Relaxed structures: Im-3m Na(100) on Pm-3m UO3(100)

2 cells of Na(100) on 2 of UO3(100), with [011] along [011]; the film is strained by −1.3% and −1.3% in the plane and +2.2% along its normal. The learned potential PET-MAD placed the film on the substrate, for up to three pairs of terminations. DFT then relaxed up to 6 Å on each side of the interface, with the rest of the substrate held and the rest of the film rigid, and the same atoms of each slab alone.

The interface (Na12O30U10), relaxed in r2SCAN+rVV10:
52
Lattice="4.1305 4.1305 0 -4.1305 4.1305 0 0 0 44.8" pbc="T T F"
O -4.093 4.109 6.872
O 1.879 4.49 8.6
O -0.429 6.019 8.648
O 0.348 2.189 8.687
O -1.961 3.721 8.742
U -0.039 4.107 8.731
U 4.094 4.108 8.654
O 4.051 4.109 10.559
O 0.026 4.147 10.914
U 0 0 12.856
O 0 2.065 12.856
O -2.065 4.13 12.856
U 0 4.131 12.856
O 2.065 4.13 12.856
O 0 6.196 12.856
O 0 0 14.921
O 0 4.131 14.921
U 0 0 16.986
O 0 2.065 16.986
O -2.065 4.13 16.986
U 0 4.131 16.986
O 2.065 4.13 16.986
O 0 6.196 16.986
O 0 0 19.052
O 0 4.131 19.052
U 0 0 21.117
O 0 2.065 21.117
O -2.065 4.13 21.117
U 0 4.131 21.117
O 2.065 4.13 21.117
O 0 6.196 21.117
O 0.003 0.144 23.183
O -0.004 3.958 23.455
U -0.006 0.008 25.211
U -0.007 4.081 25.398
O -0.035 6.245 25.424
O -2.156 4.031 25.742
O 2.141 4.078 25.734
O 0.014 1.954 25.93
Na -1.948 6.09 26.993
Na 1.942 6.09 26.999
O -0.008 4.397 27.308
Na 0.008 4.02 29.461
Na 0.008 8.219 29.54
Na -2.048 6.119 31.714
Na 2.073 6.119 31.715
Na 0.015 4.046 34.021
Na 0.015 8.177 34.021
Na -2.059 6.101 36.144
Na 2.072 6.101 36.144
Na 0.008 4.039 38.298
Na 0.008 8.17 38.298

The strained slab of Im-3m Na(100) alone (Na12), relaxed in r2SCAN+rVV10:
12
Lattice="4.1305 4.1305 0 -4.1305 4.1305 0 0 0 24" pbc="T T F"
Na -2.045 6.103 6.42
Na 2.089 6.103 6.419
Na 0.024 4.038 8.649
Na 0.023 8.167 8.649
Na -2.042 6.102 10.838
Na 2.089 6.102 10.838
Na 0.026 4.038 13.079
Na 0.026 8.168 13.079
Na -2.048 6.093 15.202
Na 2.083 6.093 15.202
Na 0.019 4.031 17.356
Na 0.019 8.162 17.356
